Relaxed structures: P-62m NaO(10-10) on P2/c InNbO4(110)

3 cells of NaO(10-10) on 2 of InNbO4(110), with [1-21-3] along [1-10]; the film is strained by +0.8% and −4.3% in the plane and +1.0% along its normal. The learned potential PET-MAD placed the film on the substrate, for up to three pairs of terminations. DFT then relaxed up to 6 Å on each side of the interface, with the rest of the substrate held and the rest of the film rigid, and the same atoms of each slab alone.

The interface (20 In, 72 Na, 20 Nb and 152 O atoms), relaxed in r2SCAN+rVV10:
264
Lattice="-0.0866 7.5468 0 -10.2926 0 0 0 0 53.76" pbc="T T F"
O -9.011 1.048 6.932
O -3.864 1.048 6.932
O -8.536 4.556 6.989
O -3.389 4.556 6.989
Nb -9.021 2.817 7.642
Nb -3.875 2.817 7.642
In -8.753 6.582 7.561
In -3.607 6.582 7.561
O -5.59 3.191 8.044
O -0.444 3.191 8.044
O -6.895 7.212 8.185
O -1.748 7.212 8.185
O -8.146 2.551 9.273
O -3 2.551 9.273
O -9.767 6.237 9.363
O -4.621 6.237 9.363
Nb -6.291 7.186 9.906
Nb -1.145 7.186 9.906
In -6.312 3.42 9.981
In -1.166 3.42 9.981
O -5.476 1.367 10.163
O -0.329 1.367 10.163
O -7.24 5.285 10.188
O -2.094 5.285 10.188
O -7.852 0.002 10.978
O -2.705 0.002 10.978
O -9.665 3.933 11.044
O -4.519 3.933 11.044
In -8.863 1.82 11.269
In -3.717 1.82 11.269
Nb -8.872 5.631 11.255
Nb -3.726 5.631 11.255
O -5.344 6.615 11.773
O -0.197 6.615 11.773
O -7.101 2.847 11.937
O -1.954 2.847 11.937
O -8.119 5.521 12.976
O -2.973 5.521 12.976
O -9.83 1.754 13.13
O -4.684 1.754 13.13
Nb -6.303 2.767 13.645
Nb -1.157 2.767 13.645
In -6.346 6.555 13.632
In -1.2 6.555 13.632
O -7.257 0.854 13.884
O -2.11 0.854 13.884
O -5.546 4.478 13.851
O -0.4 4.478 13.851
O -7.922 3.097 14.732
O -2.776 3.097 14.732
O -9.719 7.02 14.765
O -4.573 7.02 14.765
Nb -8.876 1.184 14.971
Nb -3.73 1.184 14.971
In -8.919 4.943 14.984
In -3.773 4.943 14.984
O -5.349 2.197 15.487
O -0.203 2.197 15.487
O -7.146 5.977 15.64
O -2 5.977 15.64
O -8.119 1.089 16.692
O -2.973 1.089 16.692
O -9.916 4.869 16.845
O -4.77 4.869 16.845
In -6.346 2.123 17.348
In -1.2 2.123 17.348
Nb -6.389 5.882 17.36
Nb -1.243 5.882 17.36
O -5.546 0.046 17.566
O -0.4 0.046 17.566
O -7.343 3.969 17.6
O -2.197 3.969 17.6
O -8.009 6.212 18.448
O -2.863 6.212 18.448
O -9.719 2.589 18.481
O -4.573 2.589 18.481
In -8.919 0.511 18.699
In -3.773 0.511 18.699
Nb -8.963 4.299 18.687
Nb -3.816 4.299 18.687
O -5.436 5.312 19.202
O -0.29 5.312 19.202
O -7.146 1.545 19.355
O -2 1.545 19.355
O -8.187 4.222 20.411
O -3.059 4.176 20.395
O -4.803 0.408 20.512
O -9.91 0.434 20.595
In -1.282 5.205 21.032
Nb -6.406 1.396 21.079
Nb -1.244 1.455 21.078
In -6.42 5.243 21.09
O -2.259 7.079 21.213
O -5.658 3.121 21.305
O -0.414 3.128 21.344
O -7.446 7.052 21.425
O -2.872 1.797 22.119
O -8 1.722 22.237
O -4.649 5.688 22.161
O -9.878 5.65 22.314
Nb -3.847 7.385 22.32
In -8.864 3.626 22.392
In -3.911 3.611 22.44
Nb -9.159 7.411 22.487
O -5.364 0.871 22.872
O -2.104 4.633 22.945
O -0.396 0.822 23.022
O -7.12 4.569 23.163
O -3.089 7.291 23.978
O -8.534 7.289 24.229
O -9.567 3.631 24.379
Nb -1.038 4.219 24.443
In -6.503 0.418 24.524
O -4.541 3.9 24.451
Nb -6.325 4.243 24.884
In -1.485 0.697 25.016
O -6.683 2.342 25.096
O -1.911 2.78 25.181
O -6.002 6.187 25.245
Na -3.739 5.832 25.491
O -1.153 5.641 25.58
Na -8.605 2.218 26.186
O -10.21 0.666 26.429
Na -8.975 6.203 26.356
O -2.922 0.617 26.721
O -7.403 4.357 26.695
Na -4.749 2.06 26.873
O -5.941 4.216 26.998
O -0.15 1.763 27.42
Na -1.797 3.22 27.376
O -3.555 6.941 27.41
Na -5.998 6.505 27.65
Na -1.314 6.646 27.567
O -7.264 0.868 27.791
Na -6.572 2.969 28.829
O -9.994 5.65 28.762
Na -9.415 0.447 28.872
O -3.33 3.119 28.934
Na -9.47 3.4 28.946
O -0.98 4.816 28.891
Na -2.686 0.887 29.043
Na -3.385 5.36 28.983
O -7.168 0.127 29.133
O -4.494 2.186 29.11
Na -5.122 0.503 30.423
Na -8.29 5.752 30.385
Na -1.591 3.151 30.516
O -0.913 0.901 30.588
O -7.897 3.444 30.648
O -10.016 1.844 30.66
O -6.651 4.319 30.713
O -3.219 6.859 30.731
O -4.462 5.97 30.761
Na -0.991 6.094 30.839
Na -4.496 3.559 30.916
Na -7.847 1.172 31.046
Na -2.684 1.037 32.305
Na -9.575 3.553 32.305
Na -6.173 6.069 32.305
O -6.091 0.912 32.467
O -4.896 1.847 32.472
O -2.689 3.427 32.467
O -1.494 4.362 32.472
O -9.579 5.943 32.467
O -8.385 6.878 32.472
Na -10.121 0.623 32.637
Na -6.719 3.138 32.637
Na -3.317 5.654 32.637
O -9.527 2.165 34.246
O -6.125 4.681 34.246
O -2.722 7.197 34.246
Na -4.797 0.394 34.251
O -1.467 0.598 34.255
Na -7.662 0.808 34.251
Na -1.395 2.909 34.251
O -8.357 3.114 34.255
Na -4.261 3.324 34.251
Na -8.285 5.425 34.251
O -4.955 5.63 34.255
Na -0.859 5.84 34.251
Na -10.119 0.624 35.864
Na -6.717 3.139 35.864
Na -3.315 5.655 35.864
O -6.09 0.911 36.028
O -4.896 1.847 36.036
O -2.688 3.427 36.028
O -1.494 4.362 36.036
O -9.579 5.943 36.028
O -8.385 6.878 36.036
Na -2.685 1.037 36.197
Na -9.576 3.552 36.197
Na -6.174 6.068 36.197
Na -7.83 1.037 37.647
Na -4.428 3.553 37.647
Na -1.026 6.069 37.647
O -0.944 0.912 37.81
O -10.043 1.847 37.815
O -7.835 3.427 37.81
O -6.641 4.362 37.815
O -4.433 5.943 37.81
O -3.239 6.878 37.815
Na -4.975 0.623 37.98
Na -1.573 3.138 37.98
Na -8.463 5.654 37.98
Na -9.943 0.394 39.593
O -6.613 0.598 39.597
Na -2.516 0.808 39.593
O -4.38 2.165 39.588
Na -6.541 2.909 39.593
O -3.211 3.114 39.597
Na -9.407 3.324 39.593
O -0.978 4.681 39.588
Na -3.139 5.425 39.593
O -10.102 5.63 39.597
Na -6.005 5.84 39.593
O -7.869 7.197 39.588
Na -4.973 0.624 41.207
Na -1.571 3.139 41.207
Na -8.461 5.655 41.207
O -0.944 0.911 41.37
O -10.043 1.847 41.378
O -7.835 3.427 41.37
O -6.641 4.362 41.378
O -4.433 5.943 41.37
O -3.239 6.878 41.378
Na -7.831 1.037 41.54
Na -4.429 3.552 41.54
Na -1.027 6.068 41.54
Na -2.676 1.034 42.997
Na -9.566 3.55 42.997
Na -6.164 6.066 42.997
O -6.113 0.939 43.127
O -4.881 1.839 43.124
O -2.711 3.454 43.127
O -1.479 4.354 43.124
O -9.602 5.97 43.127
O -8.37 6.87 43.124
Na -10.111 0.624 43.339
Na -6.709 3.14 43.339
Na -3.307 5.656 43.339
Na -4.801 0.397 44.872
Na -7.663 0.812 44.937
Na -1.399 2.913 44.872
Na -4.261 3.328 44.937
Na -8.289 5.428 44.872
Na -0.859 5.843 44.937
O -1.45 0.609 45.026
O -9.533 2.188 45.032
O -8.341 3.125 45.026
O -6.131 4.704 45.032
O -4.939 5.64 45.026
O -2.729 7.219 45.032
Na -10.028 0.52 46.588
O -6.106 0.926 46.618
O -4.869 1.784 46.593
Na -6.626 3.036 46.588
O -2.704 3.442 46.618
O -1.467 4.299 46.593
Na -3.224 5.552 46.588
O -9.594 5.957 46.618
O -8.358 6.815 46.593
Na -2.797 1.274 46.824
Na -9.687 3.789 46.824
Na -6.285 6.305 46.824

The strained slab of P-62m NaO(10-10) alone (72 Na and 72 O atoms), relaxed in r2SCAN+rVV10:
144
Lattice="-0.0866 7.5468 0 -10.2926 0 0 0 0 34.56" pbc="T T F"
O -4.344 7.008 6.851
Na -5.513 5.106 6.964
Na -2.144 7.35 7.073
O -10.19 0.3 7.327
Na -8.583 1.916 7.305
O -6.709 3.271 7.37
Na -5.371 1.063 8
O -0.633 1.428 8.042
Na -1.704 3.29 8.181
O -7.388 4.38 8.196
Na -8.652 6.296 8.183
O -4.112 6.598 8.308
O -7.502 0.862 9.048
Na -9.822 0.406 9.744
Na -6.543 2.907 9.671
O -0.938 4.704 9.744
Na -5.939 5.719 9.744
Na -2.581 0.8 9.835
O -3.266 3.052 9.775
Na -9.293 3.472 9.82
Na -3.097 5.353 9.815
O -4.436 2.106 9.873
O -10.04 5.619 9.893
O -7.477 7.317 10.093
Na -5.062 0.531 11.357
Na -1.559 3.143 11.383
Na -8.39 5.688 11.414
O -0.945 0.929 11.549
O -10.019 1.847 11.555
O -7.804 3.431 11.573
O -6.582 4.336 11.569
O -4.437 5.922 11.563
O -3.217 6.84 11.571
Na -0.999 6.076 11.742
Na -7.869 1.112 11.83
Na -4.428 3.496 11.752
Na -2.677 1.029 13.196
Na -9.568 3.544 13.196
Na -6.166 6.06 13.196
O -6.084 0.903 13.359
O -4.89 1.838 13.364
O -2.682 3.419 13.359
O -1.488 4.354 13.364
O -9.573 5.934 13.359
O -8.378 6.869 13.364
Na -10.115 0.614 13.529
Na -6.713 3.13 13.529
Na -3.31 5.645 13.529
Na -4.79 0.385 15.142
O -1.46 0.59 15.146
Na -7.656 0.8 15.142
O -9.52 2.157 15.137
Na -1.388 2.901 15.142
O -8.351 3.105 15.146
Na -4.254 3.315 15.142
O -6.118 4.672 15.137
Na -8.279 5.416 15.142
O -4.949 5.621 15.146
Na -0.852 5.831 15.142
O -2.716 7.188 15.137
Na -10.113 0.615 16.756
Na -6.711 3.131 16.756
Na -3.309 5.646 16.756
O -6.084 0.903 16.919
O -4.89 1.838 16.927
O -2.682 3.418 16.919
O -1.488 4.353 16.927
O -9.572 5.934 16.919
O -8.378 6.869 16.927
Na -2.679 1.028 17.089
Na -9.569 3.544 17.089
Na -6.167 6.059 17.089
Na -7.824 1.029 18.538
Na -4.422 3.544 18.538
Na -1.02 6.06 18.538
O -0.938 0.903 18.701
O -10.036 1.838 18.706
O -7.829 3.419 18.701
O -6.634 4.354 18.706
O -4.427 5.934 18.701
O -3.232 6.869 18.706
Na -4.968 0.614 18.871
Na -1.566 3.13 18.871
Na -8.457 5.645 18.871
Na -9.936 0.385 20.484
O -6.607 0.59 20.489
Na -2.51 0.8 20.485
O -4.374 2.157 20.48
Na -6.534 2.901 20.484
O -3.205 3.105 20.489
Na -9.4 3.315 20.485
O -0.972 4.672 20.48
Na -3.133 5.416 20.484
O -10.095 5.621 20.489
Na -5.998 5.831 20.485
O -7.862 7.188 20.48
Na -4.966 0.615 22.098
Na -1.564 3.131 22.098
Na -8.455 5.646 22.098
O -0.937 0.903 22.262
O -10.036 1.838 22.269
O -7.828 3.418 22.262
O -6.634 4.353 22.269
O -4.426 5.934 22.262
O -3.232 6.869 22.269
Na -7.825 1.028 22.431
Na -4.423 3.544 22.431
Na -1.021 6.059 22.431
Na -2.669 1.026 23.888
Na -9.56 3.541 23.888
Na -6.158 6.057 23.888
O -6.107 0.93 24.018
O -4.875 1.83 24.016
O -2.705 3.446 24.018
O -1.472 4.346 24.016
O -9.595 5.961 24.018
O -8.363 6.861 24.016
Na -10.105 0.616 24.231
Na -6.703 3.131 24.231
Na -3.301 5.647 24.231
Na -4.794 0.388 25.763
Na -7.656 0.803 25.828
Na -1.392 2.904 25.763
Na -4.254 3.319 25.828
Na -8.283 5.42 25.763
Na -0.852 5.835 25.828
O -1.444 0.6 25.917
O -9.527 2.179 25.924
O -8.335 3.116 25.917
O -6.125 4.695 25.924
O -4.933 5.631 25.917
O -2.723 7.211 25.924
Na -10.022 0.512 27.48
O -6.099 0.917 27.51
O -4.863 1.775 27.484
Na -6.62 3.027 27.48
O -2.697 3.433 27.51
O -1.461 4.291 27.484
Na -3.218 5.543 27.48
O -9.588 5.948 27.51
O -8.351 6.806 27.484
Na -2.79 1.265 27.715
Na -9.681 3.78 27.715
Na -6.279 6.296 27.715
